Relaxed surfaces of Mo3Sn3SbVO16 (Cmm2)

Miller indices refer to the conventional cell with roughly a = 6.7 Å, b = 6.8 Å, c = 12.1 Å. A slab's termination, or an adsorbate's site, needn't be the most stable one. Unless it was free, the lattice is the bulk crystal's, which may come from another functional.

A (112) slab (9 Mo, 48 O, 3 Sb, 9 Sn and 3 V atoms, net moment 6.7 μB), relaxed in r2SCAN with the first 30 atoms held:
72
Lattice="4.7024 0 0 0.0184 15.7231 0 0 0 26.3488" pbc="T T F"
O 3.278 4.891 11.058
O 3.263 12.857 11.106
Sn 2.365 6.769 11.318
V 2.374 14.646 11.33
O 1.432 0.728 11.522
O 1.457 8.599 11.55
O 3.741 2.229 12.072
O 3.774 10.149 12.086
Mo 0.009 4.032 12.209
Sn 0.018 12.008 12.294
O 0.92 5.858 12.437
O 0.964 13.84 12.484
O 3.273 7.512 13.007
O 3.298 15.344 13.005
Sb 2.356 1.382 13.165
Mo 2.365 9.349 13.244
O 1.442 3.173 13.36
O 1.476 11.11 13.447
O 3.801 4.77 13.895
O 3.775 12.711 13.997
Sn 0.009 6.616 14.138
Mo 0.018 14.48 14.14
O 0.97 0.575 14.288
O 0.956 8.466 14.34
O 3.269 2.078 14.827
O 3.254 10.045 14.874
Sn 2.356 3.956 15.086
V 2.365 11.833 15.098
O 1.448 5.787 15.318
O 1.441 13.638 15.29
O 3.652 7.625 7.285
Sn 2.373 9.564 7.441
O 1.36 11.709 7.985
Sn 0.101 14.715 8.295
O 4.087 5.132 8.436
O 3.707 12.937 8.386
Mo 4.564 6.876 8.582
O 0.962 8.735 8.698
O 1.081 1.169 8.874
Sb 2.336 4.206 9.216
O 3.252 10.408 9.257
Mo 2.374 12.217 9.304
O 3.54 2.521 9.435
O 1.546 6.207 9.537
O 1.482 13.907 9.644
Mo 0.052 1.495 10.216
O 3.851 7.676 10.164
O 3.834 15.58 10.161
Sn 0.088 9.549 10.344
O 1.009 11.322 10.636
O 0.99 3.285 10.711
O 3.755 15.195 15.84
O 3.748 7.317 15.866
Sn 4.645 9.154 15.957
Mo 0.01 1.284 16.125
O 0.856 3.071 16.252
O 0.982 11.003 16.262
O 3.347 12.352 16.707
O 1.313 0.399 16.922
O 3.187 4.706 16.861
O 1.434 8.328 17.03
Sb 2.411 14.316 16.998
Mo 2.217 6.451 17.123
O 3.67 1.802 17.476
O 3.711 9.862 17.716
Mo 0.051 11.539 17.873
O 0.872 5.799 17.966
Sn 4.582 3.729 18.124
V 2.299 9.007 18.491
O 2.943 7.367 18.762
O 0.193 12.887 18.873
O 1.239 10.267 19.028

A (001) slab (3 Mo, 16 O, 1 Sb, 3 Sn and 1 V atoms, net moment 3.2 μB), relaxed in r2SCAN with the first 12 atoms held:
24
Lattice="4.7024 0 0 -0.0092 4.7024 0 0 0 25.6156" pbc="T T F"
Sn 0 0 10.508
O 1.458 1.461 10.478
O 3.235 3.242 10.478
V 2.347 2.351 12.045
O 3.757 0.944 12.09
O 0.937 3.758 12.09
Mo 0 0 13.593
O 1.423 1.426 13.607
O 3.27 3.277 13.607
O 3.732 0.968 15.139
Sb 2.347 2.351 15.114
O 0.961 3.734 15.139
Sn 0.422 4.273 7.1
O 1.315 1.497 7.678
O 3.199 3.384 7.678
Mo 2.431 2.268 8.833
O 3.712 0.988 8.982
O 0.964 3.731 9.019
O 1.401 1.404 16.628
O 3.296 3.301 16.58
Mo 0.071 0.07 16.769
O 3.691 0.86 17.931
O 0.854 3.692 17.931
Sn 2.698 2.703 18.508

A (114) slab (12 Mo, 64 O, 4 Sb, 12 Sn and 4 V atoms, net moment 12.6 μB), relaxed in r2SCAN with the first 40 atoms held:
96
Lattice="4.7024 0 0 0.0368 22.6399 0 0 0 25.0658" pbc="T T F"
Sb 2.374 9.75 10.726
Mo 0.028 12.567 10.707
Sn 0.009 1.326 10.824
V 2.365 4.135 10.793
Mo 0.018 6.95 10.77
Sn 2.383 15.444 10.777
Sn 0.037 18.269 10.768
Mo 2.393 21.143 10.835
O 0.989 8.615 11.516
O 1.461 11.374 11.506
O 0.939 14.213 11.529
O 1.467 0.096 11.613
O 0.955 2.991 11.614
O 1.441 5.773 11.575
O 1.476 17.094 11.605
O 0.984 19.946 11.574
O 3.288 9.853 12.524
O 3.819 12.702 12.542
O 3.289 4.236 12.606
O 3.75 7.006 12.594
O 3.291 15.583 12.617
O 3.792 18.376 12.626
O 3.281 21.256 12.604
O 3.766 1.423 12.664
Sb 2.365 5.843 13.343
Mo 0.018 8.661 13.324
V 2.356 0.229 13.41
Mo 0.009 3.043 13.388
Sn 2.374 11.538 13.394
Sn 0.028 14.362 13.385
Sn 0.037 20.059 13.442
Mo 2.383 17.237 13.452
O 0.979 4.708 14.133
O 1.452 7.467 14.123
O 0.929 10.306 14.147
O 1.432 1.867 14.193
O 1.467 13.187 14.222
O 0.974 16.039 14.191
O 1.495 18.829 14.23
O 0.983 21.724 14.231
O 0.786 11.206 6.588
O 0.943 16.996 6.607
O 2.482 1.335 7.049
O 3.264 6.546 7.333
O 3.673 3.634 7.428
O 3.558 9.353 7.517
O 3.617 15.204 7.466
Mo 0.082 10.576 7.99
Mo 0.176 16.389 7.985
Sb 2.446 13.566 8.079
Sn 2.446 19.26 8.138
Sn 0.118 22.212 8.075
Mo 2.4 2.534 8.25
Sn 4.508 5.271 8.216
V 2.469 7.883 8.226
O 1.377 4.078 8.781
O 0.933 6.866 8.943
O 1.409 15.18 8.892
O 0.85 1.342 8.981
O 1.41 9.574 8.977
O 0.842 12.395 8.975
O 0.95 18.107 8.971
O 1.534 21.006 9.011
O 3.727 10.92 9.881
O 3.272 13.736 9.917
O 3.778 16.654 9.888
O 3.208 2.488 9.961
O 3.287 8.108 9.997
O 3.767 22.307 10.015
O 3.74 5.325 10.073
O 3.311 19.536 10.067
O 3.297 0.199 15.055
O 3.713 3.292 15.172
O 3.312 6.03 15.155
O 3.843 8.807 15.271
O 3.296 11.681 15.271
O 3.8 14.468 15.29
O 3.257 17.331 15.277
O 3.747 20.091 15.346
Sn 2.25 7.739 15.937
Mo 4.684 21.694 15.917
Sb 2.408 2.053 16.02
Sn 0.148 10.502 15.994
Sn 0.08 16.175 15.99
V 2.059 18.94 16.019
Mo 2.163 13.354 16.076
Mo 4.675 4.898 16.26
O 1.186 3.623 16.589
O 1.415 20.431 16.569
O 0.937 6.376 16.692
O 1.45 14.881 16.83
O 1.034 17.735 16.813
O 1.457 9.255 16.897
O 1.063 12.081 16.888
O 4.695 0.016 17.301
O 3.632 4.748 17.571
